Relaxed structures: amorphous SiO2/HfO2 with an oxide layer of 75% Ga and 25% Ce

Each slab has the added oxide between SiO2 below and HfO2 above. Learned potentials melted, quenched and relaxed it. DFT then relaxed only its middle, for up to 12 steps.

A slab (Ce2Ga6Hf24O109Si24), relaxed in r2SCAN:
165
Lattice="10.5 0 0 0 10.5 0 0 0 29" pbc="T T F"
O 10.41 6.859 5.441
O 7.79 6.24 5.45
O 4.939 6.402 5.502
O 6.233 4.165 5.676
O 9.533 4.225 5.781
O 2.525 7.428 5.825
O 0.733 9.463 5.812
O 2.498 0.951 5.99
Si 6.339 5.727 6.006
Si 9.263 5.832 6.033
O 10.414 1.648 6.097
O 7.831 2.153 6.072
O 5.089 1.95 6.234
Si 0.988 7.881 6.161
Si 1.001 0.464 6.438
Si 6.422 2.822 6.543
Si 9.294 2.764 6.506
Si 3.802 6.824 6.617
Si 3.625 1.691 6.902
O 2.949 3.075 7.389
O 6.349 5.993 7.612
O 4.55 7.909 7.582
O 3.467 5.588 7.651
O 9.305 6.053 7.657
O 0.857 7.606 7.763
O 0.977 0.293 8.044
O 1.061 4.887 8
O 3.947 0.714 8.136
O 9.174 3.035 8.13
O 6.599 3.22 8.13
O 7.126 8.416 8.087
Si 2.572 4.368 8.263
Si 5.906 7.375 8.318
Si 0.24 6.236 8.393
O 9.079 9.995 8.776
O 6.504 0.295 8.88
Si 7.905 3.385 9.107
Si 7.565 9.588 9.106
Si 4.97 0.634 9.339
Si 0.091 10.309 9.328
O 3.106 4.099 9.784
O 5.482 7.153 9.873
O 0.318 6.482 9.976
O 0.733 9.071 10.134
O 4.699 2.014 10.187
O 8.218 4.523 10.244
O 2.816 7.433 10.193
O 7.877 2.189 10.258
O 4.333 9.977 10.253
O 0.076 1 10.416
Si 1.262 7.637 10.668
O 7.53 9.219 10.697
Si 3.523 2.938 10.859
Si 4.244 7.192 10.931
O 2.051 2.43 11.304
Si 8.375 3.282 11.386
Si 0.563 1.886 11.658
O 4.166 5.828 11.798
O 9.919 3.055 11.859
Si 4.41 9.928 11.866
O 4.498 8.334 12.093
O 5.891 0.183 12.171
O 1.197 7.445 12.238
Si 7.36 9.79 12.21
O 4.317 3.194 12.304
O 7.327 3.308 12.588
O 3.301 0.191 12.691
O 8.432 0.381 12.705
Ga 5.867 2.217 12.788
O 0.673 1.177 13.123
O 7.267 8.567 13.229
Ce 3.831 5.142 13.736
Ga 1.068 7.565 14.008
Hf 2.098 0.299 14.384
O 6.264 1.585 14.393
O 4.955 6.845 14.409
Ce 9.133 1.225 14.583
O 10.128 8.479 14.615
O 2.394 8.828 14.577
O 1.982 6.066 14.711
Ga 6.487 7.899 14.684
O 4.929 3.932 15.115
O 9.635 3.161 15.194
O 5.298 9.267 15.344
O 3.525 1.037 15.424
Ga 3.864 8.099 15.358
O 9.647 5.808 15.541
O 0.555 0.593 15.767
Hf 5.424 0.744 15.93
O 7.441 7.215 16.056
O 7.702 0.74 16.186
Si 9.782 4.379 16.243
Hf 9.511 7.673 16.294
Si 4.578 3.822 16.695
Ga 1.892 5.888 16.665
O 3.499 7.064 16.767
O 3.021 4.143 16.875
O 0.664 4.423 17.093
O 0.801 7.344 17.197
O 5.076 2.395 17.36
O 8.555 4.209 17.37
O 5.372 5.012 17.504
O 9.323 9.481 17.609
Hf 0.797 0.412 17.849
O 2.174 9.554 17.832
O 5.9 10.404 17.81
Hf 7.266 5.833 17.875
Hf 7.922 0.47 18.126
O 8.785 6.968 18.232
Ga 4.295 6.427 18.323
O 9.537 1.673 18.388
O 1.865 1.918 18.422
O 6.009 7.27 18.555
O 2.509 5.888 18.715
Hf 1.96 3.808 18.841
Hf 1.876 8.002 19.066
O 7.125 2.043 19.32
Hf 8.901 3.388 19.31
Hf 5.435 9.104 19.293
Hf 5.097 2.082 19.518
O 3.833 7.897 19.516
Hf 9.369 8.401 19.469
O 3.892 3.64 19.583
O 0.182 4.238 19.733
O 7.472 4.849 19.675
O 7.456 9.644 19.735
O 0.312 9.877 19.698
O 4.212 0.22 19.793
O 0.304 7.231 19.966
O 2.081 3.465 21.417
O 5.579 3.464 21.417
O 9.08 3.464 21.418
O 2.078 8.715 21.419
O 5.58 8.715 21.421
O 9.08 8.715 21.421
O 2.081 0.74 21.613
O 5.582 0.739 21.613
O 9.079 0.739 21.618
O 2.083 5.99 21.61
O 5.579 5.989 21.614
O 9.081 5.988 21.617
Hf 0.331 4.876 21.901
Hf 3.831 4.875 21.902
Hf 7.329 4.876 21.902
Hf 0.331 10.125 21.905
Hf 3.83 10.127 21.902
Hf 7.33 10.126 21.907
Hf 2.082 2.212 23
Hf 5.581 2.21 23.001
Hf 9.08 2.211 23.002
Hf 2.082 7.46 23
Hf 5.58 7.46 23.003
Hf 9.081 7.46 23.003
O 0.331 1.063 23.427
O 3.832 1.064 23.427
O 7.329 1.063 23.432
O 0.331 3.502 23.371
O 3.83 3.504 23.373
O 7.326 3.503 23.373
O 0.334 6.311 23.426
O 3.831 6.313 23.429
O 7.329 6.314 23.427
O 0.331 8.75 23.375
O 3.826 8.754 23.372
O 7.33 8.753 23.378

A slab (Ce2Ga6Hf24O109Si24), relaxed in r2SCAN:
165
Lattice="10.5 0 0 0 10.5 0 0 0 29" pbc="T T F"
O 8.519 3.264 5.441
O 7.074 5.351 5.37
O 4.987 6.878 5.53
O 9.658 9.838 5.562
O 0.181 1.954 5.71
O 0.359 4.674 5.722
O 10.15 7.222 5.733
O 5.812 2.971 5.808
O 3.707 4.437 5.845
O 2.232 6.563 5.8
O 7.643 7.976 5.811
Si 7.146 3.866 6.039
Si 6.57 6.749 6.021
Si 9.993 3.36 6.133
Si 3.713 6.039 6.193
Si 9.18 8.419 6.238
Si 0.732 6.16 6.302
Si 0.029 0.477 6.361
O 3.584 1.677 6.453
Si 4.358 3.107 6.542
O 1.559 10.446 6.57
Si 2.772 0.63 7.412
O 6.54 6.491 7.609
O 9.819 3.483 7.744
O 7.267 3.893 7.663
O 9.779 0.637 7.806
O 3.912 6.239 7.797
O 0.684 6.24 7.932
O 9.44 8.628 7.857
O 3.672 9.899 8.013
O 4.418 3.445 8.113
O 2.139 1.494 8.64
Si 8.556 4.02 8.618
Si 5.299 6.483 8.621
O 8.817 5.601 8.941
Si 9.726 9.904 8.882
Si 10.258 6.313 9.307
Si 4.527 9.467 9.389
O 4.908 7.798 9.474
O 0.734 9.889 9.512
Si 4.83 3.91 9.596
O 5.707 5.31 9.615
O 6.02 9.901 9.687
Si 1.96 0.387 9.912
O 8.363 3.241 9.994
O 9.624 7.615 10.053
O 8.707 10.091 10.159
O 5.765 2.88 10.369
O 0.606 5.496 10.421
O 3.276 9.971 10.352
O 3.549 4.235 10.501
Ce 7.469 7.843 10.508
Si 7.218 2.943 11.111
O 1.647 1.213 11.25
O 7.315 1.401 11.501
Si 8.262 0.167 11.66
Si 0.878 5.706 12.005
O 7.396 6.674 12.02
Si 3.738 4.592 12.093
O 0.692 7.291 12.328
O 7.303 9.468 12.284
O 7.321 3.793 12.435
O 2.441 5.489 12.445
O 5.031 5.372 12.539
O 9.421 0.449 12.681
Si 2.085 0.744 12.737
O 3.467 3.213 12.916
O 3.63 0.56 13.028
O 0.164 4.651 12.97
O 1.291 9.79 13.068
Ga 6.722 5.313 13.239
O 5.021 8.834 13.456
Ga 4.674 1.899 13.559
Si 1.169 8.207 13.557
Si 6.425 9.593 13.722
O 1.256 1.65 13.803
Ga 10.402 0.317 14.137
O 6.242 0.68 14.116
O 2.615 7.823 14.116
Ce 1.602 3.931 14.485
O 10.479 8.243 14.641
Si 4.042 8.318 14.691
O 5.212 2.949 14.879
O 7.225 8.856 14.896
O 7.176 5.638 14.967
O 4.776 7.06 15.357
O 0.619 5.526 15.568
O 3.895 9.51 15.783
O 10.406 0.157 15.861
Hf 6.51 1.98 15.912
Ga 10.169 7.067 15.982
Hf 6.647 7.299 16.022
O 0.6 2.99 16.118
O 8.14 3.002 16.067
O 2.941 4.22 16.49
O 8.543 6.887 16.908
Hf 0.7 1.345 17.172
Hf 7.801 4.513 17.3
O 5.925 3.355 17.402
O 5.899 0.817 17.489
Hf 1.129 4.836 17.525
O 2.623 0.78 17.577
O 6.148 5.876 17.578
O 0.594 7.063 17.591
O 5.837 8.454 17.668
Hf 4.34 9.913 17.68
Hf 4.337 4.793 17.93
O 9.618 4.841 18.015
O 9.538 0.895 18.24
O 2.698 5.938 18.238
O 1.252 3.052 18.586
O 3.469 8.682 18.909
O 7.755 3.201 19.024
Hf 9.481 6.848 19.063
Hf 5.956 2.049 19.167
O 4.208 3.22 19.227
Hf 6.208 7.215 19.281
Hf 1.952 7.536 19.267
O 8.074 8.409 19.263
Ga 9.237 9.825 19.342
Hf 2.602 1.82 19.386
O 0.199 8.634 19.402
Ga 9.079 2.099 19.569
O 4.406 0.664 19.674
O 7.736 5.922 19.707
O 4.675 5.951 19.708
O 0.961 0.738 19.85
O 0.688 5.918 19.83
O 7.739 0.682 19.85
O 2.535 1.925 21.401
O 6.04 1.921 21.401
O 9.538 1.924 21.404
O 2.535 7.176 21.403
O 6.04 7.172 21.398
O 9.541 7.173 21.398
O 2.539 4.646 21.598
O 6.039 4.644 21.591
O 9.539 4.645 21.6
O 2.538 9.897 21.6
O 6.039 9.894 21.594
O 9.538 9.896 21.595
Hf 0.787 0.511 21.887
Hf 4.289 0.509 21.884
Hf 7.789 0.511 21.885
Hf 0.789 5.761 21.887
Hf 4.289 5.76 21.882
Hf 7.789 5.759 21.881
Hf 2.538 3.173 22.987
Hf 6.038 3.174 22.984
Hf 9.538 3.173 22.991
Hf 2.537 8.424 22.988
Hf 6.039 8.422 22.984
Hf 9.538 8.423 22.984
O 0.788 1.879 23.362
O 4.288 1.877 23.356
O 7.789 1.879 23.36
O 0.789 4.322 23.414
O 4.29 4.319 23.409
O 7.785 4.321 23.411
O 0.786 7.128 23.361
O 4.29 7.126 23.357
O 7.79 7.128 23.354
O 0.785 9.571 23.412
O 4.289 9.568 23.411
O 7.787 9.57 23.412

A slab (Ce2Ga6Hf24O109Si24), relaxed in r2SCAN:
165
Lattice="10.5 0 0 0 10.5 0 0 0 29" pbc="T T F"
O 1.726 0.815 5.46
O 8.563 4.352 5.514
O 8.873 7.211 5.594
O 9.904 9.843 5.582
O 4.494 1.259 5.659
O 7.326 1.817 5.784
O 9.898 2.016 5.819
O 2.766 3.223 5.842
Si 0.227 0.651 6.123
O 5.592 3.574 6.066
O 6.58 5.995 6.123
Si 2.967 1.622 6.153
Si 8.563 2.838 6.2
Si 8.208 5.837 6.17
Si 5.797 2.002 6.327
O 1.761 5.754 6.346
Si 9.53 8.482 6.409
Si 2.728 4.519 6.795
Si 5.654 4.928 6.931
O 0.451 7.987 6.963
O 4.114 5.325 7.057
Si 1.43 6.865 7.497
O 8.553 8.902 7.622
O 0.432 0.506 7.738
O 2.876 1.287 7.747
O 8.64 5.703 7.741
O 8.455 3.114 7.814
O 5.712 1.647 7.898
O 2.737 7.598 8.128
O 2.188 3.916 8.21
O 6.353 4.644 8.377
Si 7.969 4.474 8.588
Si 1.719 0.686 8.722
O 0.811 6.047 8.749
O 6.681 10.021 9.04
Si 8.082 9.222 9.12
Si 5.876 0.964 9.327
O 4.72 8.582 9.277
Si 1.83 4.935 9.435
Si 3.118 8.457 9.44
O 2.282 9.834 9.397
O 7.375 7.826 9.696
O 1.102 1.603 9.862
O 4.442 1.403 10.121
O 8.481 4.257 10.08
O 3.229 5.367 10.141
Si 5.887 8.069 10.306
O 9.025 9.819 10.301
O 6.789 1.312 10.639
O 1.089 4.145 10.589
O 2.893 7.744 10.897
O 5.337 6.711 10.992
Si 1.108 2.611 11.09
Si 3.762 6.39 11.294
O 5.934 9.225 11.457
Si 8.956 3.877 11.595
Si 4.206 2.008 11.671
Si 6.328 0.241 11.805
O 2.595 2.298 11.791
O 10.121 2.689 11.784
Si 9.054 9.85 11.953
O 9.47 5.246 12.244
O 5.023 3.295 12.312
O 7.636 3.338 12.356
O 10.328 0.105 12.53
O 5.003 0.837 12.571
O 8.912 8.374 12.6
O 7.689 0.121 12.651
O 3.7 5.916 12.824
Si 6.345 3.49 13.301
O 2.178 0.331 13.92
Ga 10.036 5.311 13.915
O 6.393 4.852 14.22
Ga 2.879 4.965 14.15
O 1.282 5.849 14.168
Ga 0.115 0.147 14.341
O 2.776 3.152 14.319
O 6.559 2.449 14.591
Hf 8.941 8.349 14.559
O 4.847 9.395 14.737
Si 2.288 1.736 14.811
O 9.283 3.953 14.938
O 0.383 8.874 14.971
O 8.768 10.427 15.039
Ce 6.562 0.07 15.147
O 0.659 1.82 15.118
O 9.525 6.592 15.135
O 7.056 8.305 15.134
Ga 3.134 9.794 15.142
Ce 5.41 6.864 15.478
O 3.698 5.306 15.802
Hf 7.445 3.981 15.936
O 3.231 1.093 15.994
Hf 0.988 7.046 16.01
O 2.76 8.246 16.01
Ga 0.109 3.342 16.152
O 0.953 4.974 16.601
O 6.733 5.659 16.715
O 9.184 2.839 17.232
O 6.682 10.489 17.304
O 6.67 2.861 17.422
O 5.091 7.744 17.373
O 1.46 2.783 17.498
Hf 2.825 4.538 17.627
O 10.336 7.435 17.561
O 1.683 10.13 17.652
Ga 2.768 1.266 17.948
O 2.277 6.606 17.861
O 9.284 10.133 17.935
Hf 8.203 1.261 18.079
Hf 3.044 8.537 18.151
O 3.867 2.776 18.272
O 4.061 10.4 18.329
O 4.522 5.116 18.651
Hf 5.632 3.351 19.073
Hf 0.521 6.391 19.072
Hf 5.799 6.66 19.08
Hf 5.78 9.859 19.112
Hf 0.333 10.22 19.109
Hf 0.189 3.16 19.175
O 9.751 4.875 19.169
O 9.564 1.512 19.55
O 1.78 4.676 19.501
O 1.666 1.339 19.597
O 6.701 1.297 19.566
O 6.835 4.9 19.621
O 4.401 8.191 19.618
O 7.018 8.289 19.552
O 1.466 8.393 19.591
O 0.484 3.083 21.23
O 5.734 3.083 21.236
O 0.482 6.585 21.231
O 5.731 6.586 21.236
O 0.481 10.083 21.231
O 5.73 10.084 21.237
O 3.013 3.084 21.43
O 8.261 3.085 21.433
O 3.01 6.584 21.43
O 8.259 6.587 21.434
O 3.009 10.085 21.431
O 8.259 10.085 21.434
Hf 1.899 1.335 21.714
Hf 7.148 1.335 21.722
Hf 1.9 4.833 21.715
Hf 7.149 4.835 21.72
Hf 1.897 8.334 21.715
Hf 7.146 8.336 21.723
Hf 4.484 3.083 22.82
Hf 9.736 3.084 22.818
Hf 4.482 6.583 22.82
Hf 9.735 6.585 22.818
Hf 4.481 10.084 22.821
Hf 9.735 10.084 22.818
O 0.53 1.335 23.186
O 3.337 1.335 23.243
O 5.779 1.334 23.193
O 8.589 1.335 23.247
O 0.531 4.832 23.186
O 3.338 4.834 23.244
O 5.779 4.834 23.19
O 8.591 4.837 23.246
O 0.53 8.335 23.189
O 3.337 8.334 23.242
O 5.778 8.334 23.195
O 8.59 8.336 23.247

A slab (Ce2Ga6Hf24O109Si24), relaxed in r2SCAN:
165
Lattice="10.5 0 0 0 10.5 0 0 0 29" pbc="T T F"
O 9.453 1.031 5.486
O 2.692 1.472 5.498
O 0.976 9.902 5.478
O 3.265 4.152 5.721
O 4.354 6.725 5.744
O 9.105 8.671 5.685
O 3.424 9.337 5.671
O 8.498 3.562 5.868
Si 9.963 10.041 5.997
O 0.69 3.065 6.116
Si 2.359 10.477 6.093
Si 2.338 2.895 6.249
O 5.934 4.643 6.156
O 8.193 6.123 6.212
Si 9.647 2.476 6.281
Si 4.397 5.188 6.359
Si 4.208 8.184 6.491
Si 7.524 4.675 6.596
Si 8.807 7.499 6.818
O 5.645 8.907 6.77
O 9.979 10.101 7.62
O 2.252 0.192 7.725
O 10.143 7.243 7.681
O 9.347 2.107 7.844
O 2.799 2.696 7.805
O 3.351 7.867 7.844
O 3.961 5.355 7.927
O 7.769 8.031 7.925
O 7.481 0.161 7.972
Si 6.704 9.219 7.955
O 7.533 4.379 8.182
Si 9.003 0.622 8.401
Si 2.952 1.328 8.67
Si 3.072 6.487 8.68
O 1.5 6.109 8.813
O 4.458 0.77 8.934
Si 0.334 7.125 9.135
O 5.896 9.148 9.377
Si 7.401 4.227 9.799
O 1.139 8.352 9.877
O 9.13 0.59 9.984
O 2.144 1.494 10.05
O 9.899 6.217 10.097
Si 4.892 10.201 10.085
O 0.875 3.802 10.163
O 3.44 6.91 10.199
O 6.428 3.009 10.312
O 8.846 3.851 10.385
O 6.94 5.609 10.536
Si 10.165 4.727 10.705
O 3.563 9.477 10.673
Si 2.56 8.188 10.768
Si 1.433 2.555 11.046
O 5.678 0.572 11.214
Si 9.299 0.93 11.551
Si 6.389 1.982 11.592
O 8.095 7.727 11.74
O 0.156 1.797 11.773
Si 7.155 6.414 11.93
O 7.926 1.668 12.095
O 2.512 3.124 12.077
O 2.137 7.855 12.247
O 10.387 4.909 12.279
O 9.438 9.999 12.3
O 5.694 6.9 12.432
O 5.48 2.674 12.8
Si 8.823 8.633 12.889
Ga 3.911 3.721 12.972
O 7.75 5.473 13.151
O 10.025 7.689 13.53
O 3.897 5.5 13.705
Si 4.883 6.813 13.808
Ga 1.364 7.782 13.827
Hf 9.822 5.427 14.046
O 4.104 8.176 14.085
O 7.772 8.892 14.087
O 1.243 6.009 14.635
O 3.662 3.18 14.72
O 9.198 3.732 14.85
Ga 5.052 1.982 14.893
Ga 7.131 5.248 15.045
O 1.934 9.08 14.988
O 4.218 0.163 15.144
O 6.642 1.038 15.15
O 5.829 6.616 15.148
Si 3.542 9.201 15.223
O 9.464 0.432 15.444
O 8.562 6.384 15.435
O 6.469 3.623 15.507
Hf 8.381 2.07 15.617
Hf 2.705 4.877 15.653
Ga 8.227 8.186 15.655
O 1.696 3.581 16.626
O 4.162 8.599 16.669
O 1.894 0.968 16.93
O 9.508 8.561 16.936
Hf 0.165 0.031 16.988
O 4.677 2.074 16.951
O 4.359 5.267 16.968
Ce 5.712 0.127 17.1
O 6.945 8.602 17.056
O 2.026 6.081 17.195
O 9.84 2.114 17.309
O 7.263 2.033 17.409
O 6.931 5.453 17.401
O 9.894 5.329 17.52
Hf 5.537 7.029 17.451
O 1.402 8.876 17.534
Hf 5.77 3.686 17.619
Ga 0.255 3.711 17.83
Hf 0.366 7.134 17.775
Ce 2.837 1.868 18.516
O 4.215 10.447 18.627
O 9.456 0.002 18.704
O 4.202 3.747 18.949
Hf 3.02 5.413 18.875
Hf 8.333 5.363 18.938
O 4.147 7.167 18.89
Hf 8.182 8.843 18.87
Hf 2.864 8.949 18.872
Hf 8.475 1.823 18.98
O 6.96 0.063 19.236
O 1.569 3.824 19.247
O 6.794 7.213 19.25
O 9.372 7.196 19.188
O 9.385 3.619 19.273
O 6.882 3.69 19.336
O 1.7 0.104 19.419
O 1.6 7.108 19.407
O 2.768 1.904 20.994
O 8.019 1.903 20.995
O 2.768 5.398 20.992
O 8.018 5.4 20.996
O 2.767 8.903 20.989
O 8.016 8.901 20.994
O 0.24 1.907 21.19
O 5.49 1.899 21.183
O 0.238 5.402 21.188
O 5.49 5.396 21.188
O 0.239 8.903 21.189
O 5.489 8.898 21.186
Hf 6.605 0.149 21.476
Hf 1.355 0.154 21.476
Hf 6.608 3.648 21.476
Hf 1.358 3.655 21.478
Hf 6.604 7.148 21.477
Hf 1.353 7.152 21.473
Hf 4.022 1.898 22.577
Hf 9.271 1.903 22.581
Hf 4.019 5.396 22.577
Hf 9.27 5.4 22.58
Hf 4.017 8.897 22.574
Hf 9.267 8.901 22.579
O 2.724 0.149 22.949
O 2.723 7.153 22.945
O 5.166 0.148 22.998
O 7.974 0.152 22.951
O 10.416 0.153 23.001
O 5.169 3.645 23.002
O 2.727 3.652 22.953
O 7.976 3.652 22.953
O 10.419 3.654 23.006
O 5.164 7.146 23.001
O 7.972 7.154 22.952
O 10.415 7.15 23.002

A slab (Ce2Ga6Hf24O109Si24), relaxed in r2SCAN:
165
Lattice="10.5 0 0 0 10.5 0 0 0 29" pbc="T T F"
O 9.097 1.572 5.326
O 8.231 4.339 5.414
O 7.171 6.848 5.416
O 8.261 9.441 5.471
O 0.413 10.182 5.715
Si 9.341 0.075 5.977
Si 8.939 3.014 6.118
O 5.529 4.785 6.086
Si 7.1 5.345 6.096
Si 7.196 8.347 6.104
O 5.653 8.899 6.122
O 3.192 10.084 6.067
O 5.599 0.946 6.3
O 2.897 3.779 6.539
O 10.487 3.394 6.629
Si 4.717 10.113 6.687
Si 1.708 10.411 6.699
O 1.726 1.472 7.137
O 7.702 2.66 7.141
Si 4.393 4.19 7.145
Si 1.526 3.075 7.203
Si 6.295 1.896 7.438
O 9.164 0.213 7.595
O 7.702 8.119 7.633
O 7.541 5.536 7.656
O 5.116 2.912 7.84
O 1.435 9.415 7.955
O 4.487 10.1 8.296
O 4.138 5.215 8.377
O 6.744 0.899 8.63
Si 7.386 6.855 8.6
O 1.603 3.578 8.736
Si 8.28 0.438 8.915
O 3.511 7.665 8.886
O 5.848 6.997 9.099
Si 4.384 6.409 9.367
Si 3.983 9.096 9.48
Si 1.409 10.157 9.503
O 1.779 1.23 9.65
O 8.85 1.788 9.681
O 8.473 6.631 9.771
Si 2.151 2.742 10.03
O 8.101 9.795 10.062
O 2.658 9.537 10.274
O 0.101 9.936 10.397
O 3.718 2.96 10.536
O 5.023 8.987 10.707
O 6.48 2.803 10.769
Si 8.112 2.621 10.89
O 8.728 4.124 10.893
O 4.079 5.944 10.885
Si 8.582 5.723 11.112
O 1.207 3.274 11.223
Si 5.016 2.486 11.444
O 4.824 0.918 11.602
O 7.199 5.996 11.905
O 9.899 6.242 11.907
Ce 9.108 10.115 11.871
O 1.983 6.999 12.114
Si 4.84 9.875 12.066
O 8.515 1.67 12.168
Si 3.297 6.085 12.295
Si 1.613 3.529 12.757
Si 0.511 6.973 12.822
O 2.702 4.707 12.853
O 0.237 8.575 12.898
O 3.511 9.579 12.942
O 6.202 9.571 12.887
O 5.115 3.187 12.951
O 2.303 2.255 13.423
O 4.404 6.604 13.384
O 0.217 3.785 13.574
Hf 6.389 5.854 13.646
Ga 1.833 9.501 13.649
O 0.409 0.232 14.067
O 8.336 6.181 14.33
O 0.555 6.316 14.329
O 6.6 1.423 14.447
Si 5.841 2.819 14.413
O 6.952 4.06 14.473
Ga 6.304 10.143 14.629
Ga 1.414 1.661 14.847
O 6.303 7.439 14.839
O 2.424 8.288 14.94
O 8.011 9.49 14.964
Ce 9.422 4.422 15.066
Ga 4.312 7.836 15.072
O 2.58 0.617 15.675
O 4.906 2.957 15.729
O 4.91 9.553 15.678
Ga 1.044 7.434 15.777
Hf 8.155 7.545 15.805
O 10.034 8.499 15.841
Hf 9.608 10.496 15.803
O 10.427 2.148 15.896
O 4.252 6.503 16.298
O 9.468 5.886 16.583
Hf 3.795 0.188 17.104
O 8.316 0.669 17.119
O 0.44 0.024 17.445
O 1.331 6.997 17.517
O 7.014 7.319 17.48
O 6.562 4.425 17.628
Hf 5.175 2.86 17.714
O 0.962 4.051 17.74
O 5.684 0.878 17.753
Hf 5.253 6.12 17.898
Hf 0.027 2.111 18.063
O 3.312 2.111 18.081
O 3.065 9.255 18.087
Ga 0.118 5.712 18.189
O 8.93 3.123 18.297
O 9.337 8.596 18.49
O 4.167 4.467 18.559
Si 10.337 9.815 18.802
Hf 7.408 0.684 18.958
Hf 2.377 3.896 19.226
O 9.097 5.862 19.245
O 4.204 7.103 19.183
Hf 2.416 7.737 19.177
O 9.495 0.611 19.332
Hf 7.721 4.294 19.295
Hf 7.839 7.609 19.339
O 6.551 2.498 19.608
O 1.118 2.404 19.735
O 1.441 5.783 19.704
O 6.831 9.391 19.653
O 6.556 5.977 19.767
O 0.999 9.258 19.759
O 2.471 0.642 21.404
O 7.723 0.65 21.411
O 2.474 4.146 21.406
O 7.724 4.14 21.411
O 2.473 7.644 21.41
O 7.723 7.644 21.41
O 5.196 0.645 21.6
O 10.444 0.644 21.6
O 5.196 4.143 21.604
O 10.446 4.145 21.602
O 5.197 7.643 21.605
O 10.444 7.645 21.604
Hf 1.06 2.395 21.886
Hf 6.313 2.394 21.896
Hf 1.061 5.895 21.892
Hf 6.31 5.893 21.894
Hf 1.061 9.394 21.89
Hf 6.31 9.396 21.892
Hf 3.724 0.642 22.99
Hf 8.976 0.644 22.995
Hf 3.724 4.142 22.992
Hf 8.976 4.143 22.995
Hf 3.725 7.643 22.994
Hf 8.975 7.644 22.994
O 2.43 2.395 23.36
O 4.871 2.392 23.419
O 7.681 2.397 23.374
O 10.124 2.393 23.415
O 2.43 5.894 23.367
O 4.872 5.892 23.418
O 7.681 5.895 23.367
O 10.122 5.894 23.418
O 2.43 9.398 23.365
O 4.871 9.393 23.416
O 7.681 9.398 23.365
O 10.122 9.394 23.418
